Relaxed structures: BeTa on amorphous Al2O3

The learned potential PET-MAD made the oxide and the electrode by melting and quenching. DFT then relaxed the atoms toward forces of 0.1 eV/Å.

A periodic stack of oxide and electrode (Al58Be46O87Ta46), relaxed in r2SCAN:
237
Lattice="10.5 0 0 0 10.5 0 0 0 27.8563" pbc="T T T"
Al 1.196 0.361 0.006
O 9.121 2.318 0.205
O 0.99 6.64 0.409
Al 1.809 2.962 0.524
O 9.229 5.715 0.509
O 9.029 8.247 0.532
O 4.535 10.157 0.535
O 6.632 6.65 0.559
Al 8.62 10.064 0.583
O 3.599 2.51 0.735
Al 4.918 1.284 0.796
O 0.395 3.915 1.139
Al 5.259 5.745 1.18
O 1.931 9.364 1.154
O 1.15 1.417 1.508
O 3.633 6.315 1.503
Al 7.637 7.718 1.492
O 7.131 9.337 1.629
Al 0.137 5.565 1.763
Al 9.341 2.271 1.974
O 8.76 0.571 2.079
O 5.998 1.351 2.203
O 7.963 3.373 2.475
O 5.972 5.056 2.586
Al 7.118 0.034 2.898
Al 2.054 9.383 2.886
Al 7.842 5.102 3.076
O 1.24 6.158 3.052
Al 2.916 6.46 3.093
O 7.602 7.01 3.129
O 9.564 5.396 3.228
Al 1.106 1.192 3.292
Al 6.633 2.559 3.332
O 2.777 0.384 3.495
O 10.345 2.435 3.462
O 0.473 9.96 3.664
O 2.891 8.095 3.779
O 3.624 5.225 4.104
O 6.332 9.357 4.218
O 7.443 1.247 4.28
O 5.25 3.15 4.286
Al 5.42 4.971 4.277
Al 0.098 6.011 4.598
Al 6.887 7.697 4.595
O 7.233 4.612 4.691
O 1.532 1.819 5.141
Al 0.25 3.001 5.088
O 1.102 4.558 5.245
O 5.618 6.563 5.164
Al 2.758 0.607 5.27
O 0.597 7.656 5.299
Al 0.197 9.406 5.352
Al 2.764 4.937 5.637
Al 2.571 8.122 5.612
O 4.438 0.911 5.698
Al 5.505 9.964 5.7
Al 8.066 1.248 5.946
Al 5.026 2.57 5.918
O 9.382 5.581 5.908
O 9.236 2.729 5.979
O 1.876 9.738 5.975
Al 8.149 4.176 6.129
O 7.854 7.916 6.08
O 4.337 8.704 6.117
O 3.017 6.549 6.321
O 6.795 2.627 6.449
O 9.47 10.297 6.4
O 3.819 3.795 6.454
Al 4.766 7.038 6.75
O 6.914 10.465 6.668
Al 8.623 6.624 7.089
Al 8.056 9.261 7.441
O 7.687 5.14 7.617
Be 6.384 2.584 7.916
Be 4.202 3.874 7.987
O 9.1 7.867 8.248
Be 6.238 5.418 8.397
Ta 0.103 0.343 8.609
Be 3.979 1.633 8.882
Be 5.555 7.473 8.96
Be 7.998 4.331 9.301
Be 7.673 2.048 9.486
Be 4.288 5.716 9.616
Ta 5.747 10.162 9.573
Be 0.517 5.214 9.732
Be 1.917 1.556 9.753
Ta 5.522 3.362 9.863
Ta 7.736 8.042 10.032
Ta 0.046 8.314 10.046
Ta 2.86 9.786 10.034
Ta 10.265 2.539 10.36
Ta 2.805 3.769 10.418
Ta 8.632 0.142 10.643
Be 4.038 1.537 10.922
Be 0.605 0.25 10.956
Ta 6.53 5.685 10.953
Ta 2.185 6.629 10.967
Be 6.247 1.383 11.135
Ta 4.769 7.995 11.256
Ta 9.136 5.897 11.416
Ta 7.996 3.154 11.716
Be 0.842 4.51 11.676
Be 4.198 5.328 11.768
Be 6.725 9.526 11.864
Be 9.207 8.594 12.237
Ta 1.935 1.842 12.425
Ta 1.667 9.148 12.433
Be 7.141 7.494 12.629
Ta 4.602 10.469 12.692
Be 7.189 0.975 12.783
Ta 5.25 3.068 12.829
Be 5.489 6.262 13.149
Ta 9.818 0.862 13.179
Ta 0.38 6.596 13.312
Ta 2.489 4.35 13.492
Ta 10.102 3.801 13.599
Ta 3.201 7.086 13.555
Ta 7.463 4.921 13.765
Be 5.385 8.434 13.816
Be 8.639 7.316 13.981
Be 10.197 9.067 14.127
Be 7.886 2.238 14.315
Ta 7.702 9.651 14.327
Be 5.99 1.15 14.521
Be 3.305 9.36 14.526
Be 1.418 0.032 14.674
Ta 3.568 1.564 14.745
Be 4.636 5.259 14.753
Be 1.444 8.226 14.915
Be 9.18 5.626 15.346
Ta 0.981 2.417 15.416
Ta 6.581 7.068 15.492
Ta 6.019 3.433 15.78
Ta 1.155 5.504 15.866
Ta 9.719 0.186 16.063
Ta 5.394 9.718 16.136
Be 7.292 1.165 16.242
Ta 9.677 7.833 16.201
Ta 3.46 7.477 16.329
Be 3.022 10.22 16.334
Ta 9.106 3.212 16.376
Ta 3.224 3.816 16.513
Be 1.242 9.252 16.744
Be 4.983 5.535 16.851
Be 7.768 9.258 17.062
Ta 7.447 5.272 17.355
Ta 4.734 1.564 17.552
Be 1.217 7.349 17.633
Ta 1.651 1.099 17.779
Be 9.885 5.878 17.758
Be 7.097 2.672 17.965
Be 7.001 0.448 18.155
Ta 0.668 3.686 18.214
Ta 5.613 7.538 18.199
Be 8.181 7.458 18.151
Ta 9.354 1.445 18.52
Ta 3.081 9.08 18.479
Ta 2.902 5.707 18.607
Ta 10.183 9.071 18.677
Be 2.995 2.991 18.875
Ta 5.205 4.143 18.869
Be 5.355 9.983 18.95
Be 8.746 4.038 19.206
Be 3.522 0.88 19.504
Be 7.467 9.292 19.456
Be 6.099 1.607 19.693
Al 7.3 5.87 19.966
O 2.407 6.096 20.52
O 10.16 7.726 20.553
O 8.355 4.654 20.69
O 5.368 4.28 20.957
O 8.07 9.51 20.96
O 6.566 1.797 21.175
O 7.19 7.11 21.241
Al 3.87 5.26 21.274
Al 0.963 6.752 21.276
Al 9.731 3.905 21.464
Al 8.755 7.981 21.6
Al 7.099 0.221 21.821
O 0.41 5.168 22.079
Al 5.815 7.901 22.134
Al 6.009 3.185 22.195
O 4.373 6.817 22.206
O 5.577 9.724 22.331
O 1.615 7.682 22.634
O 3.123 4.293 22.696
O 9.328 3.065 22.891
O 4.975 2.07 23.245
O 9.318 7.59 23.249
O 7.874 0.622 23.255
O 6.336 4.339 23.44
Al 1.488 4.682 23.44
Al 4.705 0.239 23.515
Al 3.12 7.051 23.558
O 6.64 7.502 23.655
O 3.014 0.74 23.897
Al 3.291 2.705 23.86
Al 8.633 1.955 23.996
Al 6.09 5.854 24.18
Al 0.427 7.536 24.152
O 1.587 3.121 24.259
O 1.694 6.154 24.43
O 3.494 8.637 24.459
Al 8.195 7.545 24.731
O 0.67 9.29 24.684
O 4.45 6.284 24.756
Al 2.307 9.933 24.877
O 9.959 1.302 25.033
O 5.538 0.341 25.074
Al 5.673 2.122 25.244
O 7.421 2.341 25.291
O 8.256 9.262 25.309
O 4.153 3.051 25.416
O 7.293 6.124 25.518
Al 0.52 2.645 25.597
Al 9.811 10.108 25.567
O 9.848 7.224 25.693
Al 4.478 7.74 25.719
Al 6.719 9.877 26.012
O 10.212 4.062 26.079
O 5.858 8.45 26.343
O 2.372 10.116 26.621
O 1.391 1.966 26.959
Al 7.559 2.226 27.125
Al 6.88 5.491 27.068
O 3.357 7.572 27.085
O 5.676 2.206 27.221
Al 4.162 3.516 27.152
O 7.507 0.371 27.253
O 7.659 4.015 27.329
O 10.137 10.226 27.324
Al 9.975 7.079 27.441
O 2.608 4.444 27.467
O 5.174 4.956 27.459
Al 9.453 4.054 27.615
Al 2.596 6.15 27.826
Al 3.263 9.203 27.847

A periodic stack of oxide and electrode (Al58Be46O87Ta46), relaxed in r2SCAN:
237
Lattice="10.5 0 0 0 10.5 0 0 0 27.4034" pbc="T T T"
O 7.291 2.354 0.222
O 2.437 1.485 0.315
O 6.941 7.392 0.585
Al 8.399 1.058 0.709
Al 2.215 7.685 0.928
O 2.32 9.508 0.866
Al 0.445 9.738 0.95
O 5.236 3.405 1.099
Al 7.009 4.017 1.148
O 0.278 2.994 1.167
O 4.161 7.718 1.182
Al 1.447 4.474 1.319
O 0.472 8.056 1.67
Al 2.537 0.563 1.805
O 2.192 6.156 1.828
O 10.439 5.133 2.185
O 8.664 0.653 2.317
O 6.576 5.418 2.273
O 0.887 0.337 2.393
Al 7.268 7.008 2.374
Al 4.201 3.116 2.506
Al 9.745 3.534 2.465
O 8.002 3.556 2.536
O 2.673 3.905 2.473
Al 0.057 6.779 2.81
O 3.804 1.34 2.898
Al 4.453 7.918 2.916
O 6.194 8.137 3.236
O 8.818 7.07 3.255
Al 9.988 0.769 3.419
Al 2.57 5.442 3.531
Al 6.844 4.312 3.836
O 10.073 2.535 3.879
O 5.059 3.846 3.887
O 4.044 6.482 3.904
O 3.864 9.255 3.931
O 1.232 6.538 4.164
Al 4.376 0.608 4.484
O 9.835 10.22 4.719
O 6.138 0.117 4.79
Al 6.46 8.916 4.841
O 2.463 4.233 4.913
O 6.864 5.867 4.858
O 7.481 3.03 5.043
O 9.353 5.033 5.072
Al 8.584 6.638 5.1
Al 9.229 3.333 5.259
Al 5.202 6.257 5.257
O 4.948 2.031 5.573
Al 4.027 3.555 5.57
O 7.882 8.354 5.58
Al 6.681 1.612 5.743
Al 3.499 8.92 5.727
O 3.263 0.161 5.839
Al 1.059 6.746 5.913
O 5.164 7.995 5.892
O 10.001 7.478 6.016
Al 9.465 9.188 6.002
Al 1.42 3.709 6.319
O 4.58 5.078 6.372
O 2.287 7.914 6.438
O 10.387 2.732 6.494
O 2.818 2.769 6.819
O 7.953 1.194 6.925
O 1.237 5.337 6.951
O 10.17 10.137 7.33
Al 3.139 1.087 7.401
Al 9.765 1.386 7.583
Be 5.241 8.046 7.628
Ta 4.313 5.543 8.377
Be 1.495 5.485 8.511
Ta 2.409 8.308 8.601
Be 9.116 5.27 8.839
Be 4.495 9.761 8.784
Ta 7.321 0.985 8.914
Be 5.791 3.377 8.881
Be 7.687 7.46 8.856
Be 6.557 9.262 8.853
Be 10.431 9.753 8.85
Be 6.844 5.351 9.042
Be 4.728 1.48 9.217
Ta 3.007 3.469 9.512
Ta 10.324 7.246 9.487
Be 0.528 2.518 9.666
Ta 2.359 0.532 9.874
Be 9.568 1.046 9.991
Ta 8.204 3.363 10.115
Ta 5.466 7.473 10.065
Be 6.181 2.274 10.562
Ta 2.674 6.385 10.575
Ta 8.391 9.207 10.574
Ta 0.361 4.785 10.75
Be 3.561 8.956 10.764
Ta 8.203 6.206 10.931
Ta 5.402 4.71 10.966
Ta 5.563 10.424 10.97
Ta 1.099 8.789 11.227
Be 9.997 2.577 11.648
Be 0.227 0.587 11.729
Ta 4.085 2.295 11.684
Be 1.601 2.452 11.693
Ta 7.976 1.155 12.04
Be 2.803 4.27 11.992
Be 6.416 2.966 12.465
Be 4.457 6.39 12.458
Ta 2.773 0.128 12.571
Be 3.185 8.039 12.654
Be 8.153 8.115 12.739
Ta 5.613 8.678 12.879
Be 9.606 9.611 12.875
Be 0.601 3.948 13.041
Ta 10.188 6.722 12.971
Ta 8.57 4.049 13.126
Ta 6.861 6.206 13.376
Be 0.827 10.155 13.637
Ta 2.232 5.895 13.707
Ta 4.945 1.006 13.877
Ta 4.853 4.241 13.865
Ta 10.065 1.676 14.126
Be 1.751 8.448 14.201
Ta 2.485 2.859 14.271
Ta 7.603 9.98 14.263
Be 3.767 9.322 14.512
Be 8.668 7.724 14.752
Ta 7.072 2.179 14.88
Ta 4.584 7.113 14.859
Be 8.845 5.656 14.985
Be 0.535 6.996 15.442
Ta 0.472 4.474 15.454
Ta 2.351 0.435 15.606
Be 8.802 3.511 15.643
Ta 10.239 9.45 15.597
Be 6.792 7.578 15.82
Ta 6.653 4.999 16.152
Ta 3.351 5.162 16.235
Ta 5.612 10.133 16.241
Ta 4.62 2.475 16.346
Be 8.341 0.571 16.447
Be 7.972 9.051 16.508
Ta 2.613 8.245 16.638
Ta 10.405 1.95 16.949
Ta 9.109 6.991 17.148
Be 5.15 6.628 17.363
Be 9.115 4.38 17.451
Ta 7.217 2.627 17.626
Be 0.998 10.117 17.572
Ta 2.37 3.366 17.795
Be 9.402 9.672 17.847
Be 3.725 10.425 17.805
Ta 0.811 5.662 17.922
Be 0.523 8.191 18.055
Be 4.605 8.547 18.088
Be 2.167 1.093 18.269
Be 7.471 5.479 18.54
Ta 7.001 7.953 18.479
Ta 4.994 4.362 18.609
Be 4.437 1.816 18.695
Ta 3.131 6.422 18.689
Be 2.309 9.159 18.994
Be 10.394 3.444 19.095
Al 3.461 0.288 20.343
O 4.837 1.656 20.291
O 7.676 0.807 20.43
O 7.591 8.53 20.359
O 10.3 3.223 20.636
O 2.279 9.431 20.57
O 4.965 4.28 20.733
O 10.112 0.562 20.887
Al 9.023 1.966 20.852
Al 8.723 9.792 20.941
Al 6.075 0.715 21.142
O 2.466 1.639 21.145
Al 3.821 2.953 21.119
Al 7.512 6.885 21.148
O 4.859 9.886 21.207
Al 0.824 9.908 21.382
Al 1.281 2.908 21.535
O 5.644 6.995 21.548
O 10.126 8.641 21.597
O 2.498 4.176 21.819
O 7.42 5.09 21.865
Al 5.67 5.278 21.93
Al 4.827 8.423 22.162
O 8.578 2.445 22.566
O 6.297 1.33 22.733
O 8.334 9.984 22.694
O 8.111 7.33 22.833
O 4.197 2.764 22.994
Al 8.348 4.154 23.031
O 1.216 10.28 23.119
O 0.819 2.624 23.239
O 3.386 8.378 23.248
Al 9.399 8.524 23.243
Al 3.39 4.272 23.348
Al 7.91 0.97 23.584
O 4.907 5.224 23.553
O 5.761 8.783 23.638
O 9.761 4.812 23.881
Al 1.882 8.895 23.993
Al 0.605 1.115 24.114
Al 5.271 1.823 24.111
O 0.427 7.935 24.228
Al 7.128 7.876 24.2
Al 0.664 3.933 24.418
O 7.449 4.204 24.584
O 2.252 4.783 24.598
O 4.195 0.535 24.685
O 9.477 0.704 24.655
Al 4.323 9.237 24.659
O 6.76 0.972 25.039
O 8.481 8.712 24.967
Al 5.821 4.939 25.133
O 6.735 6.605 25.377
O 1.597 1.456 25.501
O 5.199 3.22 25.523
O 2.679 9.37 25.499
Al 8.918 4.507 25.653
O 10.29 3.376 25.881
Al 0.27 7.453 25.95
Al 9.195 10.059 26.033
Al 3.058 0.594 26.203
Al 2.775 5.423 26.246
O 9.495 6.254 26.186
O 5.328 8.835 26.151
O 4.521 5.892 26.339
Al 6.208 10.393 26.343
O 1.842 6.923 26.648
Al 7.867 6.572 26.757
O 10.394 8.952 26.76
Al 0.851 2.266 27.042
O 4.884 0.809 27.107
Al 5.568 2.418 27.075
O 2.045 4.146 27.12
O 7.708 4.837 27.11
O 7.756 10.197 27.134
Al 5.229 7.384 27.198
O 10.058 0.775 27.346

A periodic stack of oxide and electrode (Al58Be46O87Ta46), relaxed in r2SCAN:
237
Lattice="10.5 0 0 0 10.5 0 0 0 28.1279" pbc="T T T"
O 8.641 8.489 0.004
O 0.476 0.024 0.334
O 6.259 0.038 0.396
O 6.052 7.46 0.448
O 8.538 1.728 0.493
Al 6.815 5.922 0.729
Al 6.96 8.925 0.674
Al 9.762 7.309 0.774
Al 10.053 1.179 1.19
Al 3.807 6.106 1.296
Al 2.631 1.553 1.524
O 5.349 5.106 1.46
Al 2.24 8.844 1.484
O 8.39 6.451 1.584
Al 7.401 0.923 1.784
O 0.772 7.723 1.762
O 0.942 1.973 2.138
O 3.578 2.896 2.11
O 6.37 2.241 2.166
O 3.522 7.719 2.221
O 2.571 5.295 2.325
O 7.36 9.591 2.323
O 2.705 10.412 2.275
Al 5.285 3.514 2.417
O 9.167 0.956 2.751
Al 1.42 6.474 2.983
Al 8.668 5.923 3.206
O 10.421 5.575 3.336
Al 2.888 3.817 3.5
Al 0.046 1.456 3.709
O 7.803 4.537 3.72
O 4.594 4.207 3.944
Al 7.296 8.842 3.905
Al 2.691 0.221 4.056
O 8.498 7.469 4.079
Al 3.952 7.856 4.089
O 5.823 7.863 4.16
O 0.95 0.09 4.443
O 3.029 1.917 4.437
O 2.071 7.385 4.354
Al 0.2 4.525 4.765
O 1.914 4.537 4.767
O 3.743 9.532 4.767
O 10.396 2.783 4.859
O 5.862 1.885 5.162
O 7.539 10.012 5.242
Al 7.757 4.33 5.446
Al 4.684 4.942 5.513
O 4.177 6.636 5.549
Al 4.267 2.085 5.714
O 9.36 5.335 5.758
Al 9.038 7.128 5.75
Al 7.229 1.217 5.906
O 6.368 5.365 5.9
Al 5.91 7.189 5.904
O 10.433 8.132 5.946
Al 1.631 7.459 6.09
Al 0.492 9.858 6.066
O 8.211 2.743 6.196
O 7.578 7.626 6.53
Al 9.946 2.349 6.604
O 4.245 3.654 6.615
O 2.06 9.125 6.609
O 10.046 0.644 6.661
O 5.387 8.748 6.732
Al 3.807 9.59 6.717
O 3.821 0.864 6.93
Al 7.09 9.279 6.972
O 1.538 6.235 7.352
O 7.074 0.451 7.482
O 0.426 3.329 7.724
Be 4.869 3.649 8.059
Al 1.568 4.662 8.247
Be 4.029 1.286 8.404
Be 1.355 6.96 8.876
Be 6.742 0.432 8.975
Be 6.854 4.294 9.142
Be 9.952 8.295 9.293
Be 3.786 8.406 9.269
Be 0.414 2.903 9.438
Be 7.857 8.489 9.457
Be 3.451 3.728 9.585
Be 9.043 10.211 9.585
Be 7.128 6.414 9.657
Be 5.825 8.284 9.856
Be 4.67 10.385 9.935
Ta 9.438 5.217 9.963
Ta 4.731 5.827 9.986
Ta 1.779 9.407 10.053
Ta 5.502 2.326 10.162
Ta 8.299 2.228 10.342
Be 2.63 7.229 10.61
Ta 2.795 1.716 10.735
Be 0.42 7.155 10.769
Ta 1.809 4.977 10.91
Ta 0.21 0.785 11.131
Be 8.625 7.385 11.069
Ta 7.036 10.107 11.369
Be 9.963 8.958 11.454
Ta 7.314 4.498 11.556
Ta 4.135 8.834 11.767
Ta 10.269 3.35 11.894
Ta 6.243 6.94 12.032
Ta 4.364 3.893 12.175
Be 3.67 6.366 12.202
Be 6.754 2.082 12.33
Be 2.25 10.482 12.449
Be 8.787 1.012 12.744
Ta 9.722 5.831 12.774
Ta 1.549 8.104 12.833
Ta 4.647 0.823 13.042
Ta 2.252 2.518 13.271
Be 5.914 9.036 13.444
Be 0.137 10.199 13.353
Ta 8.556 8.805 13.542
Be 6 4.96 13.675
Ta 1.919 5.397 13.704
Be 10.445 1.766 13.811
Be 7.038 0.639 13.899
Be 5.78 2.868 14.079
Ta 8.293 3.283 14.259
Be 0.251 3.72 14.296
Be 3.814 9.23 14.327
Ta 4.521 6.845 14.512
Ta 7.642 6.505 14.578
Be 4.014 4.314 14.731
Be 0.239 6.996 14.848
Ta 1.956 0.421 14.976
Be 0.273 9.005 15.017
Be 4.03 2.193 15.179
Be 2.213 8.034 15.203
Ta 9.097 0.38 15.346
Be 2.277 3.335 15.68
Be 4.386 0.224 15.761
Ta 6.564 9.441 15.853
Ta 9.756 5.101 16.013
Ta 6.272 4.578 16.062
Ta 6.385 1.722 16.311
Ta 2.491 5.764 16.397
Be 6.193 7.087 16.501
Ta 0.122 2.43 16.571
Ta 8.975 8.073 16.664
Be 8.254 3.251 17.018
Be 4.142 3.565 17.043
Be 0.988 7.676 16.976
Ta 3.861 8.467 17.049
Ta 0.557 10.142 17.255
Ta 2.782 1.391 17.506
Ta 8.316 0.346 18.042
Ta 7.952 5.774 18.044
Ta 4.723 5.871 18.117
Be 0.154 6.105 18.098
Ta 5.277 0.013 18.262
Ta 1.878 3.971 18.278
Be 9.785 4.048 18.481
Ta 6.279 3.502 18.615
Ta 6.786 8.25 18.561
Ta 0.416 1.584 19.233
Ta 10.27 8.484 19.248
Ta 2.232 6.908 19.372
Ta 2.375 9.604 19.372
Be 4.502 8.175 19.458
O 8.98 1.264 19.89
Be 6.397 5.898 20
Be 9.849 6.001 20.048
O 6.462 2.97 20.754
Al 7.907 9.44 20.778
Al 7.846 1.886 21.063
O 2.696 6.326 21.34
O 9.661 9.387 21.317
O 4.538 1.138 21.451
O 6.553 5.61 21.534
O 2.491 10.057 21.499
O 0.899 1.602 21.591
O 9.46 5.818 21.579
O 7.159 0.347 21.672
O 3.279 3.337 21.722
Al 3.122 8.208 21.679
Al 0.678 10.203 21.675
Al 2.787 1.42 21.811
Al 5.008 2.821 21.767
Al 9.527 7.632 21.915
O 4.936 8.589 21.872
O 8.835 3.086 22.01
Al 8.075 4.77 21.959
Al 6.238 7.34 22.014
O 7.796 8.118 22.123
Al 5.491 10.293 22.087
Al 2.59 4.882 22.354
Al 0.053 2.874 22.554
O 0.865 4.471 22.798
O 2.775 7.969 23.42
O 0.628 9.984 23.429
O 5.306 2.783 23.522
O 10.471 7.339 23.455
O 2.853 1.277 23.625
O 8.319 5.253 23.684
Al 10.165 5.605 23.683
O 5.854 7.023 23.741
O 3.636 5.268 23.829
O 5.336 10.396 23.812
O 0.213 2.252 24.178
Al 4.071 7.025 24.216
Al 1.384 0.729 24.493
Al 4.449 1.354 24.512
Al 1.16 8.448 24.461
Al 4.74 4.055 24.669
Al 7.052 6.059 24.721
Al 5.573 9.467 25.341
O 0.03 5.049 25.357
O 5.928 4.991 25.428
O 2.03 9.782 25.438
O 3.844 2.811 25.547
O 1.893 7.059 25.697
O 4.451 8.042 25.68
Al 0.25 3.133 25.757
O 7.178 9.159 25.822
O 8.281 6.652 25.902
O 10.305 8.903 26.012
O 4.79 0.392 26.069
O 1.241 1.519 26.223
Al 8.635 8.409 26.313
O 9.197 3.371 26.554
Al 9.108 5.232 26.704
Al 2.665 2.483 26.767
O 1.633 3.913 26.844
Al 1.4 5.698 26.766
Al 3.11 7.783 26.79
Al 1.055 9.912 26.931
O 6.199 2.515 27.239
Al 5.254 1.147 27.583
Al 7.782 2.989 27.595
O 10.38 6.107 27.718
O 3.019 6.292 27.819
O 7.736 4.786 27.873
O 2.406 8.965 27.873
O 3.431 1.554 28.059

A periodic stack of oxide and electrode (Al58Be46O87Ta46), relaxed in r2SCAN:
237
Lattice="10.5 0 0 0 10.5 0 0 0 27.66" pbc="T T T"
Al 1.756 3.656 0.039
O 7.849 10.438 0.118
Al 7.177 6.632 0.434
O 7.691 2.483 0.501
Al 4.534 4.572 0.519
O 4.224 0.416 0.846
O 2.803 4.825 0.787
O 5.492 5.994 0.793
O 3.373 8.105 0.898
Al 1.693 7.297 1.074
Al 2.605 9.836 1.143
O 4.989 2.973 1.246
O 0.207 6.058 1.222
O 6.583 8.183 1.345
Al 0.298 1.7 1.446
O 0.873 3.346 1.555
Al 8.154 0.301 1.783
Al 4.905 7.608 1.776
O 1.814 0.866 1.916
Al 6.65 2.708 1.866
O 1.13 8.85 1.854
O 8.018 6.346 2.115
O 8.931 9.337 2.346
Al 4.982 0.322 2.446
O 6.622 0.956 2.456
O 9.422 1.393 2.466
Al 1.704 4.745 2.46
Al 9.652 5.953 2.697
O 2.3 6.446 2.672
Al 7.789 8.061 2.673
O 4.723 9.146 2.876
Al 2.429 1.916 3.257
O 2.839 3.663 3.337
O 6.927 3.74 3.301
O 5.213 6.742 3.406
Al 0.061 8.908 3.389
O 4.001 1.202 3.625
O 0.231 4.932 3.675
O 9.581 7.406 3.74
Al 6.314 5.416 3.913
Al 9.722 1.293 4.211
O 0.975 1.714 4.264
Al 2.636 7.005 4.297
O 7.146 8.343 4.34
O 1.454 8.348 4.522
Al 5.302 8.515 4.463
O 9.913 10.092 4.653
O 8.111 1.645 4.898
O 7.697 5.804 4.904
Al 3.596 4.106 4.95
O 5.313 4.417 5.027
Al 6.867 3.182 5.151
O 2.425 5.456 5.222
Al 8.425 7.332 5.165
O 3.773 7.999 5.296
O 5.466 10.113 5.31
Al 4.257 1.09 5.443
Al 0.695 4.893 5.433
O 3.132 2.615 5.735
Al 6.907 0.551 5.78
O 2.72 0.266 5.909
O 5.796 1.937 5.891
Al 2.417 9.072 5.862
Al 1.525 1.792 6.035
O 0.295 3.296 6.064
O 9.345 8.198 6.383
Al 9.588 9.964 6.441
O 7.855 3.621 6.618
O 0.046 5.899 6.694
O 0.144 0.871 6.827
O 7.922 10.316 6.987
Al 9.485 3.191 7.31
O 1.409 8.735 7.261
Al 0.134 7.5 7.402
Be 7.124 3.782 7.967
Be 0.233 1.141 8.39
Be 3.128 2.575 8.574
Be 7.794 10.092 8.622
Be 1.252 3.468 8.841
Be 4.877 3.959 8.796
Be 1.297 9.369 8.802
Ta 9.957 5.427 8.936
Be 2.858 4.875 9.024
Be 3.29 0.215 9.203
Ta 5.346 1.679 9.349
Be 8.323 1.73 9.258
Be 9.579 8.046 9.409
Be 9.934 2.991 9.659
Be 7.736 5.994 9.741
Be 3.333 8.105 9.752
Ta 5.216 6.097 9.922
Be 0.977 7.414 10.143
Ta 5.383 9.71 10.104
Ta 9.919 10.344 10.335
Ta 6.983 3.662 10.368
Ta 1.609 1.643 10.578
Be 2.881 6.269 10.609
Ta 7.522 8.347 10.731
Be 7.386 0.643 10.759
Be 9.542 6.625 11.022
Be 2.392 9.64 10.959
Ta 3.737 3.493 11.053
Ta 0.958 4.769 11.07
Be 3.964 0.874 11.254
Be 8.949 4.707 11.286
Be 7.063 5.995 11.78
Ta 9.155 2.255 11.88
Be 9.92 8.396 11.894
Ta 4.84 7.749 11.954
Be 5.518 4.657 12.134
Be 3.584 5.666 12.441
Be 6.161 9.79 12.495
Ta 5.946 1.905 12.571
Ta 1.798 7.58 12.571
Ta 0.771 0.137 12.923
Be 3.097 1.77 12.884
Ta 8.49 10.274 12.861
Ta 1.004 3.084 13.266
Ta 9.989 5.769 13.38
Ta 3.752 9.863 13.408
Ta 7.786 7.726 13.537
Ta 7.613 4.304 13.658
Be 5.679 6.112 13.659
Be 1.963 5.334 13.838
Be 10.297 8.243 13.878
Ta 4.055 3.854 14.062
Ta 8.947 1.934 14.538
Be 4.537 1.422 14.705
Ta 3.529 7.13 14.696
Be 1.735 9.091 14.776
Ta 6.638 0.066 14.944
Be 5.674 8.185 14.871
Be 6.196 2.759 15.049
Ta 2.106 1.246 15.182
Be 10.062 4.255 15.434
Be 1.752 3.961 15.592
Ta 9.653 9.751 15.572
Ta 0.923 6.808 15.749
Ta 8.684 6.405 15.869
Ta 5.903 5.279 16.018
Be 3.203 5.344 16.319
Ta 4.076 9.828 16.302
Ta 4.135 3.035 16.657
Be 8.202 0.817 16.806
Ta 8.04 3.476 16.76
Be 4.78 7.385 16.838
Ta 0.074 2.095 16.924
Ta 7.241 8.643 16.936
Be 6.144 1.592 16.962
Ta 1.348 9.74 17.267
Be 9.819 8.08 17.563
Be 2.569 1.36 17.749
Ta 10.089 5.177 17.876
Ta 2.494 7.335 18.013
Ta 2.005 3.913 18.095
Be 5.767 10.271 18.119
Be 6.145 3.73 18.158
Ta 7.317 6.036 18.352
Ta 4.363 5.426 18.54
Ta 9.7 10.449 18.647
Ta 7.428 1.418 19.103
Ta 4.738 1.984 19.151
Ta 5.206 7.982 19.236
Ta 3.358 10.038 19.211
Be 7.588 9.156 19.514
O 8.97 5.838 19.806
Al 9.54 7.632 19.985
Be 5.64 10.462 20.093
O 10.267 0.451 20.614
O 8.085 8.297 20.845
O 7.851 1.802 21.031
O 0.451 8.023 21.075
Al 0.866 9.72 21.145
O 2.555 10.216 21.096
O 5.469 7.865 21.268
Al 3.338 1.425 21.412
O 4.689 2.86 21.366
O 10.03 3.363 21.416
Al 8.964 4.889 21.404
Al 9.492 1.713 21.54
Al 4.146 6.664 21.548
Al 6.444 2.669 21.669
O 7.257 4.232 21.784
O 0.158 5.67 21.888
O 2.295 2.799 22.014
Al 1.058 4.079 22.142
O 2.518 5.338 22.139
Al 1.437 6.918 22.207
Al 6.902 8.32 22.222
O 2.969 7.867 22.297
Al 3.761 4.056 22.386
O 5.007 5.403 22.54
O 8.522 5.881 22.886
O 1.059 9.982 22.921
Al 2.853 9.544 22.977
O 7.016 9.819 22.971
O 3.779 0.627 23.062
Al 6.77 5.475 23.092
O 9.274 1.083 23.222
O 6.322 1.924 23.381
O 6.532 7.249 23.64
Al 7.569 0.697 23.741
Al 10.077 5.867 23.747
O 0.404 4.207 23.831
O 0.784 7.202 23.93
Al 0.12 0.33 24.091
Al 4.679 1.73 24.123
O 4.138 3.431 24.053
O 2.843 9.04 24.74
O 6.701 4.684 24.788
O 0.818 1.696 25.011
Al 0.068 3.289 25.244
Al 4.915 4.603 25.178
Al 5.877 7.446 25.283
Al 1.248 8.25 25.349
O 9.441 5.758 25.378
O 7.744 0.427 25.483
O 4.656 6.263 25.543
O 0.278 9.779 25.495
O 8.863 2.994 25.732
O 4.436 1.069 25.779
Al 8.124 4.635 25.85
O 5.42 9.124 25.88
Al 3.828 9.863 25.974
Al 1.146 0.728 26.498
O 7.258 7.68 26.502
Al 7.103 9.503 26.513
O 4.611 3.679 26.643
O 0.617 4.31 26.608
Al 8.432 1.531 26.875
O 1.008 7.254 26.863
Al 10.23 5.881 27.04
O 2.35 10.023 27.027
O 2.381 2.132 27.181
Al 4.189 1.964 27.398
O 8.32 5.395 27.443
O 10.246 1.263 27.488
